Relaxed structures: P63/mmc NiAs(10-11) on F-43m ZnS(110)

6 cells of NiAs(10-11) on 6 of ZnS(110), with [1-210] along [001]; the film is strained by −0.4% and −3.3% in the plane and +2.3% along its normal. The learned potential PET-MAD placed the film on the substrate, for up to three pairs of terminations. DFT then relaxed up to 6 Å on each side of the interface, with the rest of the substrate held and the rest of the film rigid, and the same atoms of each slab alone.

The interface (60 As, 60 Ni, 60 S and 60 Zn atoms), relaxed in r2SCAN+rVV10:
240
Lattice="0 10.7409 0 -11.3925 0 0 0 0 44.8" pbc="T T F"
S -7.597 4.121 6.937
S -3.799 4.121 6.937
S -0.002 4.121 6.937
S -7.597 9.491 6.937
S -3.799 9.491 6.937
S -0.002 9.491 6.937
Zn -9.497 3.067 7.502
Zn -5.699 3.067 7.502
Zn -1.902 3.067 7.502
Zn -9.497 8.438 7.502
Zn -5.699 8.438 7.502
Zn -1.902 8.438 7.502
Zn -11.391 5.366 8.877
Zn -7.593 5.366 8.877
Zn -3.796 5.366 8.877
Zn -11.391 10.737 8.877
Zn -7.593 10.737 8.877
Zn -3.796 10.737 8.877
S -9.493 1.343 8.979
S -5.695 1.343 8.979
S -1.898 1.343 8.979
S -9.493 6.714 8.979
S -5.695 6.714 8.979
S -1.898 6.714 8.979
S -11.391 4.047 10.836
S -7.594 4.047 10.836
S -3.796 4.047 10.836
S -11.391 9.418 10.836
S -7.594 9.418 10.836
S -3.796 9.418 10.836
Zn -9.493 2.696 10.885
Zn -5.695 2.696 10.885
Zn -1.898 2.696 10.885
Zn -9.493 8.066 10.885
Zn -5.695 8.066 10.885
Zn -1.898 8.066 10.885
Zn -7.595 0 12.756
Zn -3.797 0 12.756
Zn 0 0 12.756
S -9.494 1.343 12.756
S -5.696 1.343 12.756
S -1.899 1.343 12.756
Zn -7.595 5.37 12.756
Zn -3.797 5.37 12.756
Zn 0 5.37 12.756
S -9.494 6.713 12.756
S -5.696 6.713 12.756
S -1.899 6.713 12.756
Zn -9.494 2.685 14.654
Zn -5.696 2.685 14.654
Zn -1.899 2.685 14.654
S -7.595 4.028 14.654
S -3.797 4.028 14.654
S 0 4.028 14.654
Zn -9.494 8.056 14.654
Zn -5.696 8.056 14.654
Zn -1.899 8.056 14.654
S -7.595 9.398 14.654
S -3.797 9.398 14.654
S 0 9.398 14.654
Zn -7.595 0 16.553
Zn -3.797 0 16.553
Zn 0 0 16.553
S -9.494 1.343 16.553
S -5.696 1.343 16.553
S -1.899 1.343 16.553
Zn -7.595 5.37 16.553
Zn -3.797 5.37 16.553
Zn 0 5.37 16.553
S -9.494 6.713 16.553
S -5.696 6.713 16.553
S -1.899 6.713 16.553
Zn -9.494 2.685 18.452
Zn -5.696 2.685 18.452
Zn -1.899 2.685 18.452
S -7.595 4.028 18.452
S -3.797 4.028 18.452
S 0 4.028 18.452
Zn -9.494 8.056 18.452
Zn -5.696 8.056 18.452
Zn -1.899 8.056 18.452
S -7.595 9.398 18.452
S -3.797 9.398 18.452
S 0 9.398 18.452
Zn -3.812 0.02 20.332
Zn -0.03 0.009 20.337
S -9.512 1.324 20.325
S -5.746 1.32 20.336
Zn -3.78 5.365 20.348
S -5.675 6.713 20.334
S -1.883 6.681 20.298
S -1.911 1.347 20.364
Zn -11.368 5.365 20.357
Zn -7.568 5.353 20.377
S -9.458 6.709 20.355
Zn -7.628 10.697 20.402
Zn -9.503 2.669 22.216
Zn -5.749 2.716 22.165
S -3.783 3.918 22.156
Zn -1.963 7.976 22.206
Zn -9.461 8.133 22.178
Zn -5.695 8.1 22.209
S -0.051 9.322 22.161
S -3.775 9.434 22.237
Zn -1.839 2.624 22.317
S -11.39 4.013 22.254
S -7.664 4.055 22.329
S -7.55 9.455 22.389
S -9.258 1.157 23.939
S -5.944 6.607 23.922
Zn -3.373 0.137 23.974
S -2.293 6.614 24.008
Zn -4.09 5.077 24.118
Zn -0.417 5.391 24.058
Zn -7.992 5.558 24.147
S -5.3 1.599 24.191
S -9.954 6.902 24.154
Zn -11.089 10.397 24.15
S -1.442 1.345 24.269
Zn -7.22 0.041 24.462
Ni -10.439 1.699 25.673
Ni -4.86 3.209 25.737
Ni -4.8 6.963 25.734
Ni -10.465 8.453 25.754
Ni -4.954 10.719 25.766
Ni -10.36 5.431 25.972
As -2.789 3.453 26.593
As -8.38 8.771 26.587
Ni -1.273 1.589 26.747
As -8.196 5.191 26.659
As -2.841 10.492 26.688
As -8.46 1.666 26.826
As -2.797 7.019 26.838
As -11.016 10.446 26.884
As -11.042 3.478 27
Ni -1.264 5.135 27.036
As -5.278 8.817 27.029
Ni -6.996 10.527 27.015
As -5.289 5.116 27.054
Ni -1.27 8.826 27.101
Ni -6.89 3.395 27.183
Ni -6.831 7.05 27.192
As -11.301 6.987 27.343
As -5.514 1.588 27.363
Ni -9.093 6.943 28.118
Ni -3.325 1.62 28.159
Ni -9.067 10.57 28.231
Ni -9.021 3.47 28.298
Ni -3.294 5.186 28.356
Ni -3.305 8.806 28.422
As -1.217 1.601 29.261
As -6.99 10.57 29.427
As -6.98 3.398 29.519
As -1.242 5.189 29.466
As -7.026 6.974 29.468
Ni -5.451 8.779 29.538
As -1.237 8.789 29.492
Ni -11.101 3.422 29.561
Ni -5.406 5.152 29.617
Ni -5.354 1.629 29.735
Ni -11.043 7.01 29.73
Ni -11.068 10.522 29.654
As -9.562 1.615 29.806
As -3.782 3.377 29.799
As -9.531 5.213 29.844
As -3.892 6.983 29.847
As -9.461 8.764 29.759
As -3.844 10.591 29.848
Ni -7.491 1.591 30.977
Ni -1.748 3.331 30.971
Ni -7.463 5.218 31.006
Ni -1.78 6.974 30.988
Ni -7.451 8.762 30.997
Ni -1.767 10.645 30.963
As -5.385 1.612 32.101
As -11.081 3.403 32.101
As -5.385 5.193 32.101
As -11.081 6.983 32.101
As -5.385 8.773 32.101
As -11.081 10.563 32.101
Ni -9.522 1.611 32.329
Ni -3.826 3.402 32.329
Ni -9.522 5.192 32.329
Ni -3.826 6.982 32.329
Ni -9.522 8.772 32.329
Ni -3.826 10.562 32.329
As -2.267 1.611 32.555
As -7.963 3.401 32.555
As -2.267 5.191 32.555
As -7.963 6.981 32.555
As -2.267 8.771 32.555
As -7.963 10.562 32.555
Ni -0.178 1.613 33.636
Ni -5.875 3.403 33.636
Ni -0.178 5.194 33.636
Ni -5.875 6.984 33.636
Ni -0.178 8.774 33.636
Ni -5.875 10.564 33.636
As -9.507 1.611 34.84
As -3.811 3.401 34.84
As -9.507 5.191 34.84
As -3.811 6.981 34.84
As -9.507 8.771 34.84
As -3.811 10.562 34.84
Ni -2.215 1.614 35.021
Ni -7.911 3.404 35.021
Ni -2.215 5.194 35.021
Ni -7.911 6.984 35.021
Ni -2.215 8.774 35.021
Ni -7.911 10.564 35.021
As -6.339 1.612 35.165
As -0.643 3.402 35.165
As -6.339 5.193 35.165
As -0.643 6.983 35.165
As -6.339 8.773 35.165
As -0.643 10.563 35.165
Ni -4.294 1.611 36.367
Ni -9.99 3.401 36.367
Ni -4.294 5.192 36.367
Ni -9.99 6.982 36.367
Ni -4.294 8.772 36.367
Ni -9.99 10.562 36.367
Ni -6.482 1.6 37.45
Ni -0.786 3.39 37.45
Ni -6.482 5.181 37.45
Ni -0.786 6.971 37.45
Ni -6.482 8.761 37.45
Ni -0.786 10.551 37.45
As -2.222 1.601 37.512
As -7.918 3.391 37.512
As -2.222 5.181 37.512
As -7.918 6.971 37.512
As -2.222 8.761 37.512
As -7.918 10.552 37.512
As -10.639 1.607 37.911
As -4.943 3.397 37.911
As -10.639 5.187 37.911
As -4.943 6.977 37.911
As -10.639 8.767 37.911
As -4.943 10.558 37.911

The strained slab of P63/mmc NiAs(10-11) alone (60 As and 60 Ni atoms), relaxed in r2SCAN+rVV10:
120
Lattice="0 10.7409 0 -11.3925 0 0 0 0 25.6" pbc="T T F"
Ni -10.41 1.603 6.788
Ni -4.715 3.396 6.786
Ni -10.411 5.183 6.786
Ni -4.715 6.973 6.786
Ni -10.411 8.766 6.787
Ni -4.715 10.554 6.784
As -8.286 1.604 7.393
As -2.59 3.394 7.394
As -8.287 5.184 7.395
As -2.591 6.974 7.394
As -8.286 8.765 7.394
As -2.592 10.554 7.395
Ni -1.187 1.604 7.944
Ni -6.882 3.394 7.944
Ni -1.186 5.185 7.944
Ni -6.883 6.975 7.944
Ni -1.187 8.764 7.944
Ni -6.882 10.555 7.945
As -5.36 1.604 7.966
As -11.058 3.394 7.968
As -5.362 5.184 7.969
As -11.056 6.974 7.966
As -5.36 8.764 7.967
As -11.059 10.555 7.969
Ni -3.284 1.603 9.108
Ni -8.98 3.393 9.107
Ni -3.284 5.183 9.107
Ni -8.98 6.973 9.107
Ni -3.284 8.764 9.107
Ni -8.981 10.553 9.106
As -1.245 1.603 10.303
As -6.942 3.393 10.303
As -1.246 5.183 10.303
As -6.942 6.974 10.303
As -1.245 8.764 10.303
As -6.943 10.554 10.303
Ni -5.362 1.603 10.452
Ni -11.057 3.394 10.454
Ni -5.361 5.184 10.454
Ni -11.058 6.973 10.452
Ni -5.362 8.764 10.452
Ni -11.057 10.554 10.454
As -9.484 1.603 10.649
As -3.788 3.393 10.649
As -9.484 5.184 10.649
As -3.788 6.974 10.649
As -9.484 8.764 10.649
As -3.788 10.554 10.649
Ni -7.419 1.603 11.83
Ni -1.723 3.393 11.83
Ni -7.419 5.183 11.83
Ni -1.722 6.973 11.83
Ni -7.419 8.763 11.83
Ni -1.723 10.553 11.83
As -5.34 1.604 12.929
As -11.036 3.394 12.929
As -5.34 5.184 12.929
As -11.036 6.974 12.929
As -5.34 8.764 12.929
As -11.036 10.555 12.929
Ni -9.477 1.603 13.157
Ni -3.781 3.393 13.157
Ni -9.477 5.183 13.157
Ni -3.781 6.973 13.157
Ni -9.477 8.763 13.157
Ni -3.781 10.554 13.157
As -2.222 1.602 13.383
As -7.918 3.392 13.383
As -2.222 5.183 13.383
As -7.918 6.973 13.383
As -2.222 8.763 13.383
As -7.918 10.553 13.383
Ni -0.134 1.605 14.463
Ni -5.83 3.395 14.463
Ni -0.134 5.185 14.463
Ni -5.83 6.975 14.463
Ni -0.134 8.765 14.463
Ni -5.83 10.555 14.463
As -9.463 1.602 15.668
As -3.766 3.392 15.668
As -9.463 5.182 15.668
As -3.766 6.973 15.668
As -9.463 8.763 15.668
As -3.766 10.553 15.668
Ni -2.17 1.605 15.849
Ni -7.866 3.395 15.849
Ni -2.17 5.185 15.849
Ni -7.866 6.976 15.849
Ni -2.17 8.766 15.849
Ni -7.866 10.556 15.849
As -6.295 1.604 15.993
As -0.598 3.394 15.993
As -6.295 5.184 15.993
As -0.598 6.974 15.993
As -6.295 8.764 15.993
As -0.598 10.554 15.993
Ni -4.249 1.603 17.195
Ni -9.945 3.393 17.195
Ni -4.249 5.183 17.195
Ni -9.945 6.973 17.195
Ni -4.249 8.763 17.195
Ni -9.945 10.553 17.195
Ni -6.438 1.592 18.278
As -2.177 1.592 18.34
As -7.873 3.382 18.34
Ni -0.741 3.382 18.278
Ni -6.438 5.172 18.278
As -2.177 5.173 18.34
As -7.873 6.963 18.34
Ni -0.741 6.962 18.278
Ni -6.438 8.752 18.278
As -2.177 8.753 18.34
As -7.873 10.543 18.34
Ni -0.741 10.542 18.278
As -10.594 1.598 18.739
As -4.898 3.388 18.739
As -10.594 5.178 18.739
As -4.898 6.969 18.739
As -10.594 8.759 18.739
As -4.898 10.549 18.739

The interface (60 As, 60 Ni, 60 S and 60 Zn atoms), relaxed in r2SCAN+rVV10:
240
Lattice="0 10.7409 0 -11.3925 0 0 0 0 44.8" pbc="T T F"
S -7.597 4.121 6.793
S -3.799 4.121 6.793
S -0.002 4.121 6.793
S -7.597 9.491 6.793
S -3.799 9.491 6.793
S -0.002 9.491 6.793
Zn -9.497 3.067 7.358
Zn -5.699 3.067 7.358
Zn -1.902 3.067 7.358
Zn -9.497 8.438 7.358
Zn -5.699 8.438 7.358
Zn -1.902 8.438 7.358
Zn -11.391 5.366 8.733
Zn -7.593 5.366 8.733
Zn -3.796 5.366 8.733
Zn -11.391 10.737 8.733
Zn -7.593 10.737 8.733
Zn -3.796 10.737 8.733
S -9.493 1.343 8.834
S -5.695 1.343 8.834
S -1.898 1.343 8.834
S -9.493 6.714 8.834
S -5.695 6.714 8.834
S -1.898 6.714 8.834
Zn -9.493 2.696 10.741
Zn -5.695 2.696 10.741
Zn -1.898 2.696 10.741
S -11.391 4.047 10.691
S -7.594 4.047 10.691
S -3.796 4.047 10.691
Zn -9.493 8.066 10.741
Zn -5.695 8.066 10.741
Zn -1.898 8.066 10.741
S -11.391 9.418 10.691
S -7.594 9.418 10.691
S -3.796 9.418 10.691
Zn -7.595 0 12.611
Zn -3.797 0 12.611
Zn 0 0 12.611
S -9.494 1.343 12.611
S -5.696 1.343 12.611
S -1.899 1.343 12.611
Zn -7.595 5.37 12.611
Zn -3.797 5.37 12.611
Zn 0 5.37 12.611
S -9.494 6.713 12.611
S -5.696 6.713 12.611
S -1.899 6.713 12.611
Zn -9.494 2.685 14.51
Zn -5.696 2.685 14.51
Zn -1.899 2.685 14.51
S -7.595 4.028 14.51
S -3.797 4.028 14.51
S 0 4.028 14.51
Zn -9.494 8.056 14.51
Zn -5.696 8.056 14.51
Zn -1.899 8.056 14.51
S -7.595 9.398 14.51
S -3.797 9.398 14.51
S 0 9.398 14.51
Zn -7.595 0 16.409
Zn -3.797 0 16.409
Zn 0 0 16.409
S -9.494 1.343 16.409
S -5.696 1.343 16.409
S -1.899 1.343 16.409
Zn -7.595 5.37 16.409
Zn -3.797 5.37 16.409
Zn 0 5.37 16.409
S -9.494 6.713 16.409
S -5.696 6.713 16.409
S -1.899 6.713 16.409
Zn -9.494 2.685 18.308
Zn -5.696 2.685 18.308
Zn -1.899 2.685 18.308
S -7.595 4.028 18.308
S -3.797 4.028 18.308
S 0 4.028 18.308
Zn -9.494 8.056 18.308
Zn -5.696 8.056 18.308
Zn -1.899 8.056 18.308
S -7.595 9.398 18.308
S -3.797 9.398 18.308
S 0 9.398 18.308
S -9.491 1.238 20.123
Zn -7.588 5.464 20.141
S -5.682 1.269 20.17
S -1.898 1.258 20.164
Zn -11.389 5.457 20.161
Zn -3.8 5.459 20.156
S -9.49 6.785 20.224
Zn -7.577 10.669 20.248
S -5.691 6.799 20.263
S -1.898 6.795 20.264
Zn -3.798 10.659 20.267
Zn 0 10.661 20.262
Zn -9.499 2.667 21.906
Zn -5.679 2.734 21.943
Zn -1.888 2.736 21.919
S -11.376 3.986 21.935
S -7.608 3.963 21.874
S -3.779 4.012 21.946
Zn -9.468 8.052 22.212
Zn -1.889 8.089 22.246
S -7.57 9.422 22.237
Zn -5.689 8.04 22.296
S -11.378 9.402 22.253
S -3.798 9.426 22.295
Zn -7.633 5.145 23.811
Zn -7.594 0.317 23.877
S -9.531 1.53 23.868
S -1.896 1.532 23.884
Zn -11.258 5.072 23.94
S -1.892 6.41 23.934
S -9.455 6.511 23.91
Zn -3.846 0.275 24.004
S -5.688 1.685 23.976
Zn -3.819 5.114 23.963
S -5.704 6.43 23.98
Zn -11.378 0.132 24.074
As -1.292 2.356 26.123
As -7.159 4.194 26.077
As -1.381 9.571 26.087
As -1.303 6.102 26.234
As -7.234 7.919 26.222
As -7.204 0.438 26.33
Ni -5.587 2.359 26.296
Ni -11.248 4.226 26.317
As -4.094 4.158 26.292
As -9.819 2.409 26.438
Ni -5.572 6.041 26.361
As -9.634 9.518 26.423
As -4.101 0.535 26.548
Ni -11.161 0.514 26.618
As -9.828 6.045 26.592
As -4.113 7.81 26.648
Ni -11.196 7.883 26.735
Ni -5.575 9.537 26.7
Ni -2.071 4.194 27.52
Ni -2.033 0.63 27.626
Ni -7.769 2.411 27.556
Ni -7.745 5.987 27.598
Ni -2.049 7.794 27.697
Ni -7.706 9.554 27.951
As -5.632 2.395 28.69
As -5.61 6.005 28.7
As -11.364 4.184 28.75
As -0.003 0.642 28.906
Ni -9.91 9.553 28.887
Ni -4.086 0.584 29.048
Ni -4.101 4.191 28.951
As -0.031 7.761 28.988
As -5.632 9.55 28.977
Ni -9.786 2.442 29.074
As -8.201 4.189 29.15
Ni -9.796 5.963 29.091
Ni -4.078 7.806 29.096
As -2.535 2.429 29.198
As -2.554 5.953 29.242
As -2.471 9.591 29.226
As -8.303 0.653 29.279
As -8.271 7.731 29.264
Ni -6.156 4.188 30.318
Ni -6.172 0.687 30.363
Ni -0.476 2.433 30.401
Ni -0.481 5.926 30.406
Ni -6.172 7.688 30.389
Ni -0.438 9.591 30.452
As -4.081 0.615 31.503
As -9.777 2.405 31.503
As -4.081 4.195 31.503
As -9.777 5.985 31.503
As -4.081 7.776 31.503
As -9.777 9.566 31.503
Ni -8.219 0.614 31.732
Ni -2.522 2.404 31.732
Ni -8.219 4.194 31.732
Ni -2.522 5.984 31.732
Ni -8.219 7.775 31.732
Ni -2.522 9.565 31.732
As -0.963 0.613 31.958
As -6.659 2.404 31.958
As -0.963 4.194 31.958
As -6.659 5.984 31.958
As -0.963 7.774 31.958
As -6.659 9.564 31.958
Ni -10.271 0.614 33.083
Ni -4.575 2.404 33.083
Ni -10.271 4.194 33.083
Ni -4.575 5.985 33.083
Ni -10.271 7.775 33.083
Ni -4.575 9.565 33.083
As -8.182 0.614 34.203
As -2.486 2.405 34.203
As -8.182 4.195 34.203
As -2.486 5.985 34.203
As -8.182 7.775 34.203
As -2.486 9.565 34.203
Ni -0.926 0.615 34.437
Ni -6.623 2.405 34.437
Ni -0.926 4.196 34.437
Ni -6.623 5.986 34.437
Ni -0.926 7.776 34.437
Ni -6.623 9.566 34.437
As -5.037 0.614 34.576
As -10.733 2.404 34.576
As -5.037 4.194 34.576
As -10.733 5.984 34.576
As -5.037 7.775 34.576
As -10.733 9.565 34.576
Ni -2.993 0.615 35.752
Ni -8.689 2.406 35.752
Ni -2.993 4.196 35.752
Ni -8.689 5.986 35.752
Ni -2.993 7.776 35.752
Ni -8.689 9.566 35.752
Ni -5.092 0.609 36.924
As -0.907 0.61 36.899
Ni -10.788 2.399 36.924
As -6.603 2.4 36.899
Ni -5.092 4.19 36.924
As -0.907 4.19 36.899
Ni -10.788 5.98 36.924
As -6.603 5.98 36.899
Ni -5.092 7.77 36.924
As -0.907 7.77 36.899
Ni -10.788 9.56 36.924
As -6.603 9.56 36.899
As -9.397 0.611 37.44
As -3.7 2.401 37.44
As -9.397 4.191 37.44
As -3.7 5.981 37.44
As -9.397 7.771 37.44
As -3.7 9.561 37.44
Ni -7.282 0.612 38.049
Ni -1.586 2.402 38.049
Ni -7.282 4.192 38.049
Ni -1.586 5.982 38.049
Ni -7.282 7.772 38.049
Ni -1.586 9.563 38.049

The strained slab of P63/mmc NiAs(10-11) alone (60 As and 60 Ni atoms), relaxed in r2SCAN+rVV10:
120
Lattice="0 10.7409 0 -11.3925 0 0 0 0 25.6" pbc="T T F"
As -6.874 0.657 6.832
As -1.191 2.391 6.838
As -1.191 6.013 6.838
As -6.874 7.745 6.832
As -7.307 4.201 6.943
As -3.747 4.202 6.935
As -9.446 9.572 6.942
As -1.597 9.572 6.955
As -4.175 0.796 7.322
As -9.865 2.243 7.32
As -9.865 6.16 7.32
As -4.175 7.606 7.322
Ni -11.156 0.256 7.364
Ni -5.468 2.786 7.361
Ni -11.136 4.202 7.363
Ni -5.469 5.617 7.361
Ni -11.155 8.146 7.364
Ni -5.434 9.571 7.358
Ni -2.006 0.76 8.348
Ni -2.007 7.644 8.348
Ni -7.705 2.272 8.356
Ni -1.946 4.201 8.428
Ni -7.705 6.13 8.356
Ni -7.637 9.572 8.422
Ni -4.163 4.201 9.486
Ni -9.86 9.571 9.468
As -11.367 0.643 9.603
As -5.666 2.388 9.601
As -11.342 4.201 9.646
As -5.666 6.014 9.601
As -11.367 7.758 9.603
As -5.641 9.572 9.643
Ni -4.078 0.592 9.763
Ni -9.774 2.442 9.765
As -8.136 4.201 9.844
Ni -9.774 5.96 9.765
Ni -4.078 7.81 9.763
As -2.439 9.572 9.837
As -8.262 0.582 9.95
As -2.566 2.449 9.95
As -2.566 5.954 9.949
As -8.262 7.82 9.95
Ni -6.153 0.628 11.136
Ni -0.456 2.402 11.139
Ni -6.103 4.201 11.129
Ni -0.456 5.999 11.139
Ni -6.153 7.772 11.137
Ni -0.406 9.571 11.128
As -4.049 0.622 12.224
As -9.745 2.412 12.224
As -4.049 4.202 12.224
As -9.745 5.992 12.224
As -4.049 7.782 12.224
As -9.745 9.572 12.224
Ni -8.187 0.621 12.452
Ni -2.49 2.411 12.452
Ni -8.187 4.201 12.452
Ni -2.49 5.991 12.452
Ni -8.187 7.781 12.452
Ni -2.49 9.571 12.452
As -0.931 0.62 12.678
As -6.627 2.41 12.678
As -0.931 4.2 12.678
As -6.627 5.99 12.678
As -0.931 7.781 12.678
As -6.627 9.571 12.678
Ni -10.239 0.621 13.803
Ni -4.543 2.411 13.803
Ni -10.239 4.201 13.803
Ni -4.543 5.991 13.803
Ni -10.239 7.781 13.803
Ni -4.543 9.572 13.803
As -8.15 0.621 14.923
As -2.454 2.411 14.923
As -8.15 4.201 14.923
As -2.454 5.992 14.923
As -8.15 7.782 14.923
As -2.454 9.572 14.923
Ni -0.894 0.622 15.158
Ni -6.591 2.412 15.158
Ni -0.894 4.202 15.158
Ni -6.591 5.992 15.158
Ni -0.894 7.783 15.158
Ni -6.591 9.573 15.158
As -5.005 0.621 15.297
As -10.701 2.411 15.297
As -5.005 4.201 15.297
As -10.701 5.991 15.297
As -5.005 7.781 15.297
As -10.701 9.572 15.297
Ni -2.961 0.622 16.473
Ni -8.657 2.412 16.473
Ni -2.961 4.202 16.473
Ni -8.657 5.993 16.473
Ni -2.961 7.783 16.473
Ni -8.657 9.573 16.473
Ni -5.06 0.616 17.644
As -0.875 0.616 17.619
Ni -10.756 2.406 17.644
As -6.571 2.406 17.619
Ni -5.06 4.196 17.644
As -0.875 4.197 17.619
Ni -10.756 5.987 17.644
As -6.571 5.987 17.619
Ni -5.06 7.777 17.644
As -0.875 7.777 17.619
Ni -10.756 9.567 17.644
As -6.571 9.567 17.619
As -9.365 0.617 18.16
As -3.668 2.407 18.16
As -9.365 4.197 18.16
As -3.668 5.988 18.16
As -9.365 7.778 18.16
As -3.668 9.568 18.16
Ni -7.25 0.619 18.769
Ni -1.554 2.409 18.769
Ni -7.25 4.199 18.769
Ni -1.554 5.989 18.769
Ni -7.25 7.779 18.769
Ni -1.554 9.569 18.769
